Relaxed crystal structures

LaEuSb (I4/mmm), relaxed in r2SCAN+rVV10:
{"group": "I4/mmm", "cell": {"a": 4.619, "c": 18.141}, "sites": [["La", "4e", 0, 0, 0.1812], ["Eu", "4c", 0, 0.5, 0], ["Sb", "4e", 0, 0, 0.3657]]}

NbGeSb (I4/mmm), relaxed in PBE:
{"group": "I4/mmm", "cell": {"a": 3.778, "c": 16.452}, "sites": [["Nb", "4e", 0, 0, 0.1231], ["Ge", "4c", 0, 0.5, 0], ["Sb", "4e", 0, 0, 0.3056]]}

BaScSb (I4/mmm), relaxed in PBE:
{"group": "I4/mmm", "cell": {"a": 4.728, "c": 17.877}, "sites": [["Ba", "4e", 0, 0, 0.1728], ["Sc", "4c", 0, 0.5, 0], ["Sb", "4e", 0, 0, 0.3888]]}

SrZrSb (I4/mmm), relaxed in PBE:
{"group": "I4/mmm", "cell": {"a": 4.478, "c": 17.802}, "sites": [["Sr", "4e", 0, 0, 0.1727], ["Zr", "4c", 0, 0.5, 0], ["Sb", "4e", 0, 0, 0.3812]]}

BaYSb (I4/mmm), relaxed in r2SCAN+rVV10:
{"group": "I4/mmm", "cell": {"a": 4.897, "c": 17.914}, "sites": [["Ba", "4e", 0, 0, 0.1775], ["Y", "4c", 0, 0.5, 0], ["Sb", "4e", 0, 0, 0.3808]]}

BaGdSb (I4/mmm), relaxed in PBE:
{"group": "I4/mmm", "cell": {"a": 4.917, "c": 18.223}, "sites": [["Ba", "4e", 0, 0, 0.1763], ["Gd", "4c", 0, 0.5, 0], ["Sb", "4e", 0, 0, 0.3797]]}

BaGdSb (I4/mmm), relaxed in r2SCAN+rVV10:
{"group": "I4/mmm", "cell": {"a": 4.886, "c": 18.096}, "sites": [["Ba", "4e", 0, 0, 0.1776], ["Gd", "4c", 0, 0.5, 0], ["Sb", "4e", 0, 0, 0.3787]]}
